Relaxed structures from a DFT study of these cases:
- tricarbonyl(trimethylenemethane)ruthenium adsorbed on a full inhibitor layer of aniline (bound by aniline → C6H6N* + ½ H2; 2.6 per nm²) on bare Mo(110)
- the reaction Ru(tmm)(CO)3 → Ru(tmm)(CO)2* + CO* (Ru(tmm)(CO)3 = tricarbonyl(trimethylenemethane)ruthenium) at a full inhibitor layer of aniline (bound by aniline → C6H6N* + ½ H2; 2.6 per nm²) on bare Mo(110)
- the reaction Ru(tmm)(CO)3 → C7H5O3Ru* + H* (by C-H scission; Ru(tmm)(CO)3 = tricarbonyl(trimethylenemethane)ruthenium) at a full inhibitor layer of aniline (bound by aniline → C6H6N* + ½ H2; 2.6 per nm²) on bare Mo(110)
- tricarbonyl(trimethylenemethane)ruthenium adsorbed on a full inhibitor layer of aniline (bound by aniline → C6H6N* + ½ H2; 2.6 per nm²), less one molecule per cell, on bare Mo(110)
- the reaction Ru(tmm)(CO)3 → Ru(tmm)(CO)2* + CO* (Ru(tmm)(CO)3 = tricarbonyl(trimethylenemethane)ruthenium) at a full inhibitor layer of aniline (bound by aniline → C6H6N* + ½ H2; 2.6 per nm²), less one molecule per cell, on bare Mo(110)

They can include metastable forms and reference structures, such as a clean host or a free molecule. Learned potentials proposed many of the starting structures, and made any amorphous part.

A slab (C31H30Mo88N4O3Ru), relaxed in r2SCAN+rVV10 with the first 44 atoms held:
157
Lattice="12.9631 0 0 -6.1003 11.8623 0 0 0 27.5" pbc="T T F"
Mo 6.482 0 6
Mo 9.15 0.539 6
Mo 11.819 1.078 6
Mo 1.525 1.618 6
Mo 4.194 2.157 6
Mo 6.863 2.696 6
Mo 9.532 3.235 6
Mo -0.762 3.774 6
Mo 1.906 4.314 6
Mo 4.575 4.853 6
Mo 7.244 5.392 6
Mo -3.05 5.931 6
Mo -0.381 6.47 6
Mo 2.288 7.01 6
Mo 4.957 7.549 6
Mo 7.625 8.088 6
Mo -2.669 8.627 6
Mo 0 9.166 6
Mo 2.669 9.706 6
Mo 5.338 10.245 6
Mo -4.957 10.784 6
Mo -2.288 11.323 6
Mo 0 0 8.223
Mo 2.669 0.539 8.223
Mo 5.338 1.078 8.223
Mo 8.007 1.618 8.223
Mo 10.676 2.157 8.223
Mo 0.381 2.696 8.223
Mo 3.05 3.235 8.223
Mo 5.719 3.774 8.223
Mo 8.388 4.314 8.223
Mo -1.906 4.853 8.223
Mo 0.763 5.392 8.223
Mo 3.431 5.931 8.223
Mo 6.1 6.47 8.223
Mo 8.769 7.01 8.223
Mo -1.525 7.549 8.223
Mo 1.144 8.088 8.223
Mo 3.813 8.627 8.223
Mo 6.482 9.166 8.223
Mo -3.813 9.706 8.223
Mo -1.144 10.245 8.223
Mo 1.525 10.784 8.223
Mo 4.194 11.323 8.223
Mo 1.492 1.579 10.403
Mo 6.872 2.68 10.441
Mo 9.535 3.218 10.438
Mo 1.916 4.301 10.445
Mo 4.604 4.853 10.418
Mo 2.302 6.996 10.424
Mo 4.961 7.555 10.402
Mo 7.647 8.061 10.439
Mo -2.667 8.616 10.416
Mo 0.012 9.166 10.424
Mo -2.306 11.344 10.444
Mo 6.468 0.041 10.456
Mo 9.173 0.544 10.523
Mo 11.821 1.061 10.501
Mo 4.181 2.154 10.473
Mo -0.788 3.799 10.454
Mo 7.236 5.389 10.452
Mo -3.055 5.95 10.457
Mo -0.358 6.474 10.476
Mo 2.654 9.72 10.461
Mo 5.351 10.263 10.502
Mo -4.98 10.779 10.458
Mo 0.484 2.742 12.512
Mo 3.024 3.274 12.548
Mo -1.09 10.236 12.544
Mo 2.65 0.57 12.598
Mo 5.636 3.734 12.63
Mo 8.415 4.317 12.59
Mo -1.869 4.839 12.56
Mo 3.433 5.927 12.558
Mo -1.561 7.626 12.649
Mo 3.868 8.536 12.604
Mo -3.845 9.724 12.598
Mo 1.531 10.768 12.589
Mo 8.012 1.678 12.741
Mo 6.163 6.461 12.656
Mo 8.82 6.991 12.675
Mo 1.161 8.092 12.675
Mo 6.475 9.199 12.675
Mo 4.098 11.306 12.717
Mo 5.306 1.03 12.798
Mo 10.752 2.164 12.77
Mo 0.763 5.544 12.79
Mo 6.813 11.853 12.968
H 6.354 7.817 13.839
N 3.874 0.063 14.332
N -0.718 4.898 14.335
N 7.445 5.695 14.281
N 2.664 10.475 14.366
C -0.536 3.514 14.549
C 7.107 4.316 14.518
C 2.607 9.038 14.512
C 6.078 10.075 14.543
C -2.456 10.508 14.484
H 5.341 10.909 14.539
C 3.845 6.874 14.624
H 4.729 8.829 14.567
C 0.827 3.063 14.678
C 8.181 3.37 14.731
C 2.614 6.121 14.748
C -3.987 8.586 14.719
C -1.345 9.632 14.74
C 6.547 1.525 14.847
C 5.472 2.509 14.809
C 5.753 3.924 14.798
C 1.388 6.907 14.825
C -2.87 7.661 14.755
C 1.392 8.352 14.83
C -3.774 10.001 14.759
C 11.576 1.256 14.937
C 1.045 1.668 14.871
C 11.309 2.664 14.876
C -1.55 8.208 14.881
C 3.821 8.323 14.922
C 7.917 1.976 14.957
H 1.582 3.763 15.015
H 4.729 6.385 15.023
C -0.023 0.782 15.098
H 9.105 3.793 15.094
H 7.762 6.162 15.131
H 8.03 8.256 15.11
H 3.89 0.528 15.242
H 2.029 1.356 15.198
H -1.012 5.421 15.159
H -3.026 6.692 15.223
H -0.466 10.104 15.162
H -4.531 10.645 15.175
H 2.53 10.995 15.232
H 6.333 0.561 15.296
H 4.522 2.252 15.264
H 5.074 4.602 15.295
H 2.654 5.212 15.336
H 10.791 0.661 15.387
H 0.585 6.459 15.392
H 0.645 8.867 15.402
H 10.522 3.072 15.498
H -0.849 7.644 15.478
H 8.614 1.403 15.558
H 6.493 7.537 15.792
H -5.931 11.837 15.782
C 6.155 9.699 15.922
C 6.386 8.365 16.483
H 5.145 11.465 16.767
C 5.614 10.519 16.992
Ru 4.338 8.699 17.194
H 7.052 8.305 17.341
C 3.734 6.906 17.483
C 2.668 9.602 17.468
O 1.707 10.212 17.628
O 3.436 5.849 17.817
H 6.202 10.556 17.906
C 4.885 8.813 18.999
O 5.222 8.877 20.091

A slab (C31H30Mo88N4O3Ru), relaxed in r2SCAN+rVV10 with the first 44 atoms held:
157
Lattice="12.9631 0 0 -6.1003 11.8623 0 0 0 27.5" pbc="T T F"
Mo 6.482 0 6
Mo 9.15 0.539 6
Mo 11.819 1.078 6
Mo 1.525 1.618 6
Mo 4.194 2.157 6
Mo 6.863 2.696 6
Mo 9.532 3.235 6
Mo -0.762 3.774 6
Mo 1.906 4.314 6
Mo 4.575 4.853 6
Mo 7.244 5.392 6
Mo -3.05 5.931 6
Mo -0.381 6.47 6
Mo 2.288 7.01 6
Mo 4.957 7.549 6
Mo 7.625 8.088 6
Mo -2.669 8.627 6
Mo 0 9.166 6
Mo 2.669 9.706 6
Mo 5.338 10.245 6
Mo -4.957 10.784 6
Mo -2.288 11.323 6
Mo 0 0 8.223
Mo 2.669 0.539 8.223
Mo 5.338 1.078 8.223
Mo 8.007 1.618 8.223
Mo 10.676 2.157 8.223
Mo 0.381 2.696 8.223
Mo 3.05 3.235 8.223
Mo 5.719 3.774 8.223
Mo 8.388 4.314 8.223
Mo -1.906 4.853 8.223
Mo 0.763 5.392 8.223
Mo 3.431 5.931 8.223
Mo 6.1 6.47 8.223
Mo 8.769 7.01 8.223
Mo -1.525 7.549 8.223
Mo 1.144 8.088 8.223
Mo 3.813 8.627 8.223
Mo 6.482 9.166 8.223
Mo -3.813 9.706 8.223
Mo -1.144 10.245 8.223
Mo 1.525 10.784 8.223
Mo 4.194 11.323 8.223
Mo 9.115 0.527 10.45
Mo 1.505 1.627 10.394
Mo 9.533 3.209 10.442
Mo 4.606 4.868 10.444
Mo 2.301 6.991 10.443
Mo 4.965 7.543 10.416
Mo -2.66 8.613 10.414
Mo 0.011 9.154 10.416
Mo -4.965 10.802 10.443
Mo -2.304 11.345 10.45
Mo 6.454 0.025 10.466
Mo 11.795 1.068 10.479
Mo 4.187 2.157 10.484
Mo 6.859 2.687 10.455
Mo -0.761 3.789 10.455
Mo 1.926 4.313 10.474
Mo 7.242 5.394 10.474
Mo 9.907 5.926 10.45
Mo -0.357 6.447 10.482
Mo 7.641 8.064 10.464
Mo 2.655 9.722 10.466
Mo 5.336 10.253 10.469
Mo 2.999 3.248 12.544
Mo 0.076 0.05 12.606
Mo 2.661 0.55 12.625
Mo 10.689 2.114 12.557
Mo 0.394 2.645 12.628
Mo 8.418 4.336 12.603
Mo -1.88 4.776 12.614
Mo 3.449 5.938 12.644
Mo -1.554 7.587 12.588
Mo 3.876 8.549 12.586
Mo -3.817 9.731 12.61
Mo -1.081 10.2 12.599
Mo 1.524 10.757 12.586
Mo 7.986 1.648 12.717
Mo 5.642 3.754 12.651
Mo 0.713 5.457 12.735
Mo 6.16 6.526 12.744
Mo 8.832 7.022 12.675
Mo 1.188 8.064 12.689
Mo 6.468 9.273 12.651
Mo 5.282 1.054 12.818
Mo 4.12 11.297 12.762
H 6.421 7.921 13.924
H 11.533 0.066 14.059
C 5.865 10.795 14.216
N 7.55 5.678 14.3
N 2.664 10.526 14.339
N 3.772 0.166 14.4
H 1.179 3.117 14.387
N -0.714 5.017 14.428
C 7.224 4.295 14.548
H 4.848 8.989 14.522
C 2.689 9.099 14.504
C -2.479 10.602 14.55
C 4.037 7.007 14.746
C -2.723 7.726 14.734
C -3.897 8.573 14.711
C 6.546 1.529 14.844
C 5.504 2.548 14.814
C 8.274 3.307 14.759
C 5.849 3.947 14.812
C -1.433 8.358 14.801
C -1.301 9.81 14.789
C -3.775 10.007 14.773
H -1.022 5.858 14.906
C 2.854 6.218 14.888
C 1.583 6.925 14.891
C 1.512 8.359 14.851
C 3.959 8.479 14.92
C 7.927 1.93 14.95
C 0.332 2.943 15.136
H 9.25 3.633 15.109
H 7.925 6.133 15.133
H 4.965 6.572 15.111
H 8.146 8.153 15.086
H -4.59 10.611 15.147
H -2.815 6.767 15.239
H 2.546 11.043 15.209
H 6.3 0.569 15.286
H 3.659 0.666 15.281
H 4.549 2.323 15.274
H 5.215 4.649 15.337
H 0.72 8.886 15.347
H -0.488 10.289 15.325
C -0.551 4.007 15.384
H 2.898 5.258 15.391
H 0.776 6.42 15.403
H -0.698 7.803 15.366
H 8.614 1.302 15.503
C 5.823 10.717 15.648
H 10.338 0.298 15.892
H 1.318 1.213 15.918
H 6.93 8.879 15.939
C 0.595 1.996 16.126
C 4.898 11.487 16.432
C 6.442 9.686 16.46
C -1.22 4.047 16.613
H -1.926 4.85 16.808
Ru 4.362 9.357 17.067
H 6.99 10.023 17.337
H 11.362 0.049 17.36
C -0.035 2.076 17.359
C 2.489 9.626 17.425
C -0.952 3.098 17.593
C 4.486 7.525 17.571
O 1.412 9.882 17.725
O 4.596 6.44 17.922
H 0.194 1.359 18.138
H -1.451 3.17 18.552
C 4.83 9.943 18.798
O 5.141 10.278 19.849

A slab (C25H24Mo88N3O3Ru), relaxed in r2SCAN+rVV10 with the first 44 atoms held:
144
Lattice="12.9631 0 0 -6.1003 11.8623 0 0 0 25" pbc="T T F"
Mo 6.482 0 6
Mo 9.15 0.539 6
Mo 11.819 1.078 6
Mo 1.525 1.618 6
Mo 4.194 2.157 6
Mo 6.863 2.696 6
Mo 9.532 3.235 6
Mo -0.762 3.774 6
Mo 1.906 4.314 6
Mo 4.575 4.853 6
Mo 7.244 5.392 6
Mo -3.05 5.931 6
Mo -0.381 6.47 6
Mo 2.288 7.01 6
Mo 4.957 7.549 6
Mo 7.625 8.088 6
Mo -2.669 8.627 6
Mo 0 9.166 6
Mo 2.669 9.706 6
Mo 5.338 10.245 6
Mo -4.957 10.784 6
Mo -2.288 11.323 6
Mo 0 0 8.223
Mo 2.669 0.539 8.223
Mo 5.338 1.078 8.223
Mo 8.007 1.618 8.223
Mo 10.676 2.157 8.223
Mo 0.381 2.696 8.223
Mo 3.05 3.235 8.223
Mo 5.719 3.774 8.223
Mo 8.388 4.314 8.223
Mo -1.906 4.853 8.223
Mo 0.763 5.392 8.223
Mo 3.431 5.931 8.223
Mo 6.1 6.47 8.223
Mo 8.769 7.01 8.223
Mo -1.525 7.549 8.223
Mo 1.144 8.088 8.223
Mo 3.813 8.627 8.223
Mo 6.482 9.166 8.223
Mo -3.813 9.706 8.223
Mo -1.144 10.245 8.223
Mo 1.525 10.784 8.223
Mo 4.194 11.323 8.223
Mo 6.488 0.038 10.427
Mo 1.528 1.562 10.409
Mo 4.185 2.168 10.445
Mo 6.873 2.705 10.42
Mo -0.781 3.799 10.43
Mo 4.571 4.856 10.421
Mo 2.289 7.001 10.429
Mo 4.957 7.545 10.396
Mo -0.003 9.164 10.442
Mo -4.97 10.751 10.431
Mo -2.288 11.327 10.448
Mo 9.161 0.539 10.492
Mo 11.799 1.051 10.455
Mo 9.544 3.237 10.466
Mo 1.905 4.31 10.458
Mo 7.229 5.401 10.456
Mo -3.042 5.945 10.494
Mo -0.375 6.458 10.507
Mo 7.635 8.095 10.472
Mo -2.658 8.62 10.502
Mo 2.645 9.724 10.465
Mo 5.319 10.24 10.46
Mo 0.441 2.675 12.432
Mo 2.652 0.531 12.556
Mo 5.326 1.134 12.645
Mo 2.958 3.285 12.576
Mo 5.597 3.75 12.625
Mo 8.35 4.28 12.604
Mo 3.401 5.949 12.615
Mo 6.116 6.404 12.6
Mo 3.903 8.573 12.59
Mo -1.023 10.413 12.586
Mo 1.594 10.781 12.603
Mo 6.851 11.785 12.649
Mo 8.017 1.675 12.715
Mo 10.74 2.066 12.696
Mo -1.888 4.841 12.749
Mo 8.726 6.929 12.72
Mo 1.123 8.11 12.679
Mo 6.494 9.133 12.654
Mo -3.757 9.704 12.741
Mo 0.802 5.507 12.754
Mo -1.554 7.656 12.781
Mo 4.154 11.322 12.756
C 8.007 8.692 14.25
C -1.953 9.458 14.228
N -0.173 4.441 14.331
N 7.35 5.655 14.288
C -2.622 6.413 14.255
N 2.707 10.626 14.412
C 1.174 0.922 14.549
C 1.167 2.399 14.526
C 7.058 4.265 14.524
C -0.123 3.05 14.574
C 2.633 9.209 14.611
C 8.145 3.298 14.715
O -1.176 10.343 14.737
C 6.478 1.463 14.791
C 11.603 2.312 14.804
C 5.412 2.444 14.795
C 5.704 3.857 14.805
O -2.549 5.269 14.826
C 2.64 6.333 14.843
C 3.876 7.074 14.754
C 3.877 8.523 14.776
O 6.835 8.822 14.753
C -0.019 0.19 14.872
H 2.119 0.444 14.862
C 11.674 0.867 14.858
C 7.847 1.902 14.922
H 2.033 2.943 14.929
C 1.384 7.082 14.873
C 1.389 8.521 14.856
Ru -3.203 8.168 15.041
H 9.074 3.688 15.112
H -0.712 4.92 15.054
H 7.791 6.127 15.083
H 4.776 6.607 15.143
H 6.236 0.467 15.151
H 4.454 2.139 15.204
H 0.532 9.082 15.213
H 4.713 9.055 15.208
H 2.416 11.17 15.222
H 10.843 0.333 15.313
H 5.019 4.549 15.275
H 6.914 11.058 15.298
H 10.822 2.819 15.368
H 2.657 5.385 15.371
H 0.538 6.617 15.362
H 8.543 1.319 15.514
C 8.75 7.179 16.842
C -1.885 7.812 16.82
C -3.589 9.509 16.792
H -1.585 6.776 16.927
H 7.703 7.442 16.945
H -1.109 8.563 16.912
H -4.626 9.81 16.877
H -2.838 10.288 16.863
H 9.017 6.135 16.969
C -3.231 8.17 17.133

A slab (C25H24Mo88N3O3Ru), relaxed in r2SCAN+rVV10 with the first 44 atoms held:
144
Lattice="12.9631 0 0 -6.1003 11.8623 0 0 0 25" pbc="T T F"
Mo 6.482 0 6
Mo 9.15 0.539 6
Mo 11.819 1.078 6
Mo 1.525 1.618 6
Mo 4.194 2.157 6
Mo 6.863 2.696 6
Mo 9.532 3.235 6
Mo -0.762 3.774 6
Mo 1.906 4.314 6
Mo 4.575 4.853 6
Mo 7.244 5.392 6
Mo -3.05 5.931 6
Mo -0.381 6.47 6
Mo 2.288 7.01 6
Mo 4.957 7.549 6
Mo 7.625 8.088 6
Mo -2.669 8.627 6
Mo 0 9.166 6
Mo 2.669 9.706 6
Mo 5.338 10.245 6
Mo -4.957 10.784 6
Mo -2.288 11.323 6
Mo 0 0 8.223
Mo 2.669 0.539 8.223
Mo 5.338 1.078 8.223
Mo 8.007 1.618 8.223
Mo 10.676 2.157 8.223
Mo 0.381 2.696 8.223
Mo 3.05 3.235 8.223
Mo 5.719 3.774 8.223
Mo 8.388 4.314 8.223
Mo -1.906 4.853 8.223
Mo 0.763 5.392 8.223
Mo 3.431 5.931 8.223
Mo 6.1 6.47 8.223
Mo 8.769 7.01 8.223
Mo -1.525 7.549 8.223
Mo 1.144 8.088 8.223
Mo 3.813 8.627 8.223
Mo 6.482 9.166 8.223
Mo -3.813 9.706 8.223
Mo -1.144 10.245 8.223
Mo 1.525 10.784 8.223
Mo 4.194 11.323 8.223
Mo 6.484 0.029 10.421
Mo 4.178 2.162 10.438
Mo 6.864 2.692 10.414
Mo 9.54 3.206 10.435
Mo -0.764 3.803 10.437
Mo 4.569 4.852 10.414
Mo 2.29 6.996 10.432
Mo 4.97 7.544 10.4
Mo 0.002 9.165 10.439
Mo -4.957 10.76 10.44
Mo -2.291 11.33 10.442
Mo 9.142 0.518 10.463
Mo 11.81 1.074 10.501
Mo 1.507 1.578 10.458
Mo 1.89 4.296 10.485
Mo 7.231 5.392 10.457
Mo -3.041 5.948 10.458
Mo -0.367 6.465 10.489
Mo 7.634 8.093 10.475
Mo -2.659 8.628 10.497
Mo 2.652 9.715 10.466
Mo 5.331 10.25 10.469
Mo 2.645 0.565 12.591
Mo 5.333 1.115 12.64
Mo 10.666 2.092 12.566
Mo 2.994 3.224 12.556
Mo 5.608 3.738 12.624
Mo 8.352 4.281 12.593
Mo -1.987 4.871 12.581
Mo 3.421 5.936 12.613
Mo 6.117 6.384 12.614
Mo 3.918 8.564 12.587
Mo -1.024 10.403 12.586
Mo 1.597 10.765 12.599
Mo 8.006 1.656 12.692
Mo 0.254 2.773 12.687
Mo 8.738 6.927 12.715
Mo -1.508 7.642 12.737
Mo 1.143 8.091 12.679
Mo 6.528 9.125 12.674
Mo -3.724 9.674 12.728
Mo 4.165 11.302 12.749
Mo 6.826 11.745 12.724
Mo 0.882 5.447 12.764
C -2.431 6.353 14.199
C 8.049 8.534 14.205
C -1.976 9.458 14.238
N 7.39 5.618 14.274
N 2.709 10.601 14.408
C 1.635 2.067 14.547
N 0.351 4.153 14.511
C 7.104 4.235 14.528
C 2.644 9.183 14.606
C 1.576 0.587 14.659
C -0.861 2.073 14.704
C 8.2 3.281 14.717
O -2.217 5.197 14.736
O 6.87 8.67 14.727
O -1.195 10.334 14.747
C 6.548 1.434 14.785
C 5.469 2.405 14.782
C 0.398 2.789 14.785
C 5.748 3.822 14.802
H -0.553 4.509 14.841
C 2.685 6.31 14.838
C 3.913 7.064 14.753
C 3.9 8.511 14.771
C 12.071 0.62 14.884
C 7.91 1.887 14.918
H 2.529 2.586 14.918
C 1.421 7.043 14.879
C 1.41 8.481 14.862
H 2.471 0.077 15.031
H 11.222 2.642 15.017
Ru -3.137 8.069 15.018
C -5.769 11.787 14.978
H 6.315 0.438 15.149
H 9.146 3.675 15.08
H 7.863 6.093 15.05
H 4.818 6.605 15.141
H 4.527 2.085 15.213
H 0.545 9.032 15.213
H 4.727 9.052 15.211
H 2.416 11.141 15.221
H 11.179 0.165 15.308
H 5.072 4.503 15.301
H 2.707 5.349 15.341
H 0.578 6.559 15.358
H 7.215 10.781 15.373
H 8.625 1.289 15.469
H -1.396 6.747 16.842
C 8.913 6.959 16.801
C -1.773 7.761 16.775
C -3.6 9.326 16.81
H 9.251 5.932 16.891
H 7.853 7.148 16.939
H -1.054 8.565 16.88
H -4.656 9.541 16.924
H -2.912 10.158 16.906
C -3.137 8.009 17.108

A slab (C18H18Mo88N3), relaxed in r2SCAN+rVV10 with the first 44 atoms held:
127
Lattice="12.9631 0 0 -6.1003 11.8623 0 0 0 22.5" pbc="T T F"
Mo 6.482 0 6
Mo 9.15 0.539 6
Mo 11.819 1.078 6
Mo 1.525 1.618 6
Mo 4.194 2.157 6
Mo 6.863 2.696 6
Mo 9.532 3.235 6
Mo -0.762 3.774 6
Mo 1.906 4.314 6
Mo 4.575 4.853 6
Mo 7.244 5.392 6
Mo -3.05 5.931 6
Mo -0.381 6.47 6
Mo 2.288 7.01 6
Mo 4.957 7.549 6
Mo 7.625 8.088 6
Mo -2.669 8.627 6
Mo 0 9.166 6
Mo 2.669 9.706 6
Mo 5.338 10.245 6
Mo -4.957 10.784 6
Mo -2.288 11.323 6
Mo 0 0 8.223
Mo 2.669 0.539 8.223
Mo 5.338 1.078 8.223
Mo 8.007 1.618 8.223
Mo 10.676 2.157 8.223
Mo 0.381 2.696 8.223
Mo 3.05 3.235 8.223
Mo 5.719 3.774 8.223
Mo 8.388 4.314 8.223
Mo -1.906 4.853 8.223
Mo 0.763 5.392 8.223
Mo 3.431 5.931 8.223
Mo 6.1 6.47 8.223
Mo 8.769 7.01 8.223
Mo -1.525 7.549 8.223
Mo 1.144 8.088 8.223
Mo 3.813 8.627 8.223
Mo 6.482 9.166 8.223
Mo -3.813 9.706 8.223
Mo -1.144 10.245 8.223
Mo 1.525 10.784 8.223
Mo 4.194 11.323 8.223
Mo 6.866 2.69 10.436
Mo 9.531 3.202 10.43
Mo -0.761 3.802 10.423
Mo 4.573 4.85 10.425
Mo 2.293 7.004 10.444
Mo 4.954 7.537 10.388
Mo 0.001 9.186 10.446
Mo -4.937 10.772 10.438
Mo 6.473 0.036 10.458
Mo 9.142 0.513 10.477
Mo 11.816 1.08 10.493
Mo 1.508 1.578 10.465
Mo 4.179 2.165 10.464
Mo 1.893 4.303 10.495
Mo 7.229 5.388 10.471
Mo -3.05 5.934 10.463
Mo -0.349 6.493 10.474
Mo 7.615 8.069 10.46
Mo -2.67 8.614 10.464
Mo 2.648 9.723 10.474
Mo 5.343 10.254 10.487
Mo -2.263 11.331 10.451
Mo 10.651 2.117 12.548
Mo -1.909 4.923 12.512
Mo -3.83 9.644 12.549
Mo 2.656 0.551 12.604
Mo 2.994 3.22 12.574
Mo 5.628 3.753 12.628
Mo 8.422 4.319 12.619
Mo 3.442 5.938 12.621
Mo 6.165 6.472 12.627
Mo -1.549 7.544 12.584
Mo 3.935 8.562 12.597
Mo 6.538 9.141 12.599
Mo -1.133 10.259 12.562
Mo 1.534 10.767 12.615
Mo 5.329 1.052 12.676
Mo 8.004 1.674 12.71
Mo 0.244 2.786 12.696
Mo 8.794 6.983 12.663
Mo 1.154 8.103 12.709
Mo 4.155 11.31 12.747
Mo 0.874 5.478 12.788
Mo 6.838 11.76 12.79
N 7.463 5.719 14.283
N 2.715 10.591 14.392
N 0.2 4.189 14.513
C 7.149 4.327 14.528
C 1.517 0.654 14.643
C 1.551 2.143 14.579
C 2.663 9.17 14.592
C -0.935 2.055 14.682
C 8.228 3.363 14.749
C 3.93 7.043 14.749
C 6.562 1.526 14.805
C 5.493 2.508 14.786
C 0.287 2.821 14.805
C 5.785 3.921 14.798
H -0.718 4.52 14.826
C 3.935 8.5 14.767
C 12.026 0.604 14.894
C 7.927 1.965 14.94
C 2.702 6.296 14.855
C 1.438 7.029 14.895
C 1.436 8.469 14.894
H 2.445 0.164 14.966
H 11.112 2.594 14.951
H 2.433 2.662 14.973
C -5.787 11.815 15.027
H 9.166 3.735 15.149
H 7.902 6.175 15.086
H 4.831 6.578 15.138
H 6.327 0.542 15.199
H 4.541 2.206 15.207
H 2.47 11.134 15.219
H 11.142 0.147 15.331
H 5.106 4.604 15.289
H 0.592 9.013 15.3
H 4.728 9.032 15.283
H 2.729 5.339 15.364
H 0.603 6.546 15.386
H 8.627 1.363 15.507
H 7.253 10.836 15.481

A slab (C25H24Mo88N3O3Ru), relaxed in r2SCAN+rVV10 with the first 44 atoms held:
144
Lattice="12.9631 0 0 -6.1003 11.8623 0 0 0 25" pbc="T T F"
Mo 6.482 0 6
Mo 9.15 0.539 6
Mo 11.819 1.078 6
Mo 1.525 1.618 6
Mo 4.194 2.157 6
Mo 6.863 2.696 6
Mo 9.532 3.235 6
Mo -0.762 3.774 6
Mo 1.906 4.314 6
Mo 4.575 4.853 6
Mo 7.244 5.392 6
Mo -3.05 5.931 6
Mo -0.381 6.47 6
Mo 2.288 7.01 6
Mo 4.957 7.549 6
Mo 7.625 8.088 6
Mo -2.669 8.627 6
Mo 0 9.166 6
Mo 2.669 9.706 6
Mo 5.338 10.245 6
Mo -4.957 10.784 6
Mo -2.288 11.323 6
Mo 0 0 8.223
Mo 2.669 0.539 8.223
Mo 5.338 1.078 8.223
Mo 8.007 1.618 8.223
Mo 10.676 2.157 8.223
Mo 0.381 2.696 8.223
Mo 3.05 3.235 8.223
Mo 5.719 3.774 8.223
Mo 8.388 4.314 8.223
Mo -1.906 4.853 8.223
Mo 0.763 5.392 8.223
Mo 3.431 5.931 8.223
Mo 6.1 6.47 8.223
Mo 8.769 7.01 8.223
Mo -1.525 7.549 8.223
Mo 1.144 8.088 8.223
Mo 3.813 8.627 8.223
Mo 6.482 9.166 8.223
Mo -3.813 9.706 8.223
Mo -1.144 10.245 8.223
Mo 1.525 10.784 8.223
Mo 4.194 11.323 8.223
Mo 1.507 1.589 10.391
Mo 6.885 2.698 10.418
Mo -0.795 3.802 10.42
Mo 4.592 4.843 10.434
Mo 7.248 5.391 10.449
Mo 2.327 6.988 10.406
Mo 4.982 7.532 10.403
Mo 7.622 8.085 10.442
Mo -4.995 10.777 10.396
Mo -2.304 11.36 10.417
Mo 6.453 0.019 10.488
Mo 9.137 0.513 10.514
Mo 11.775 1.056 10.451
Mo 4.187 2.175 10.455
Mo 9.549 3.238 10.468
Mo 1.924 4.316 10.463
Mo -3.038 5.956 10.478
Mo -0.341 6.463 10.517
Mo -2.65 8.642 10.466
Mo 0.01 9.19 10.483
Mo 2.634 9.699 10.489
Mo 5.31 10.242 10.464
Mo 0.408 2.682 12.426
Mo 2.582 0.563 12.537
Mo 2.973 3.255 12.589
Mo 5.655 3.745 12.645
Mo 8.377 4.306 12.602
Mo 6.17 6.395 12.611
Mo 3.996 8.552 12.562
Mo -3.862 9.731 12.555
Mo 6.817 11.816 12.65
Mo 5.311 1.167 12.656
Mo 8.018 1.676 12.734
Mo 10.707 2.082 12.705
Mo 0.793 5.391 12.671
Mo 3.496 5.871 12.674
Mo 8.8 6.986 12.679
Mo -1.408 7.705 12.677
Mo 6.552 9.169 12.68
Mo -1.427 10.467 12.721
Mo 1.501 10.758 12.695
Mo -1.887 4.914 12.791
Mo 1.409 7.9 12.803
Mo 4.107 11.304 12.751
C 0.027 9.198 13.47
C -2.525 6.606 14.212
N -0.246 4.452 14.298
N 7.491 5.659 14.287
C 8.128 8.784 14.257
O 0.046 10.275 14.272
N 2.831 10.435 14.382
C 1.113 2.425 14.534
C 7.161 4.277 14.533
C 1.129 0.949 14.551
C -0.185 3.056 14.557
C 2.894 9.012 14.6
C 8.23 3.297 14.731
C 4.406 7.043 14.743
C 4.233 8.481 14.722
H 2.082 0.476 14.842
C 11.626 0.869 14.836
C 6.525 1.492 14.8
C 11.54 2.32 14.798
C 5.473 2.491 14.797
C 5.798 3.898 14.811
Ru -2.96 8.503 14.775
O 7.01 8.842 14.836
C -0.057 0.209 14.87
C 7.899 1.909 14.94
H 1.975 2.976 14.935
O -2.527 5.51 14.871
C 3.294 6.159 14.905
C 1.969 6.747 14.932
C 1.79 8.165 14.99
H 9.167 3.673 15.12
H -0.668 4.974 15.069
H 7.989 6.096 15.066
H 5.388 6.702 15.063
H 6.272 0.501 15.164
H 4.512 2.21 15.214
H 4.975 9.112 15.188
H 2.533 10.955 15.207
H 10.804 0.328 15.298
H 5.159 4.595 15.328
H 6.882 11.08 15.302
H 10.795 2.805 15.426
H 3.424 5.212 15.414
H 1.184 6.141 15.367
H 8.584 1.295 15.513
H 0.933 8.569 15.499
H -2.436 10.904 16.246
H -0.701 9.262 16.337
C -3.174 10.116 16.334
C -1.435 8.472 16.431
H -4.202 10.425 16.49
H -1.073 7.475 16.66
C -3.718 7.793 16.77
C -2.756 8.839 16.826
H 8.198 8.029 16.917
H -3.399 6.782 16.998
